Trigonal Ru3NiGa4 from first principles

Ru3NiGa4 was built from Ru3PtGa4 (R-3m; itself a constructed crystal) by replacing Pt by Ni.

Method
VASP relaxed the cell in r2SCAN, with PBE PAW potentials (Ni, Ga_d, Ru_pv), a 500 eV cutoff, Gaussian smearing of 0.1 eV. That geometry also served for RPA@r2SCAN (VASP). A copy was also relaxed with the machine-learned potential SevenNet-l3i5.

Computing times, on virtual CPUs of a shared Intel Xeon server
Method | k-points | One run
r2SCAN (VASP) | 10×10×10 | not given
r2SCAN (GPAW) | 10×10×10 | 10 min on 8 CPUs
RPA@r2SCAN (VASP) | n/a | not given
SevenNet-l3i5 | n/a | under 1 s on 1 CPU
One run is the wall time to compute the 8-atom cell from scratch, at fixed geometry with those k-points, plus any analysis of its bands, orbitals and charges, which differs between methods. The RPA's time for a cell covers about twenty starts of its program, on the primitive cell and several k-meshes, which count as one run.

The properties listed below are for a state with no moment on Ni. The RPA's numerical error is about 5 meV per atom in a crystal with a clear gap and 15 in one without, or at times three times that, so it doesn't resolve smaller differences. Its formation energies count from magnetic elements whose own energies can be 0.1 to 0.2 eV per atom off. The density of states is a broadened average over interpolated bands, and can be 20% or more from the value at the Fermi level itself.

Properties
Formation energy (eV/atom): r2SCAN gives −0.388, RPA@r2SCAN gives −0.384, SevenNet-l3i5 gives −0.354
Volume per atom (Å³): r2SCAN gives 13.16, SevenNet-l3i5 gives 13.57
Bulk modulus (GPa): SevenNet-l3i5 gives 186
Density of states at E_F (states/eV per atom): r2SCAN gives 0.28

It has no band gap in r2SCAN, and the states at the Fermi level are mainly Ru d.

Stability
At 0 K, SevenNet-l3i5 finds no imaginary vibration in a supercell of 32 atoms.

Structure
data_Ru3NiGa4
_symmetry_space_group_name_H-M 'R-3m'
_symmetry_Int_Tables_number 166
_cell_length_a 4.204
_cell_length_b 4.204
_cell_length_c 20.639
_cell_angle_alpha 90
_cell_angle_beta 90
_cell_angle_gamma 120
loop_
_atom_site_label
_atom_site_fract_x
_atom_site_fract_y
_atom_site_fract_z
Ga1 0 0 0.1243
Ga2 0 0 0.3748
Ru1 0 0 0
Ru2 0 0 0.2458
Ni1 0 0 0.5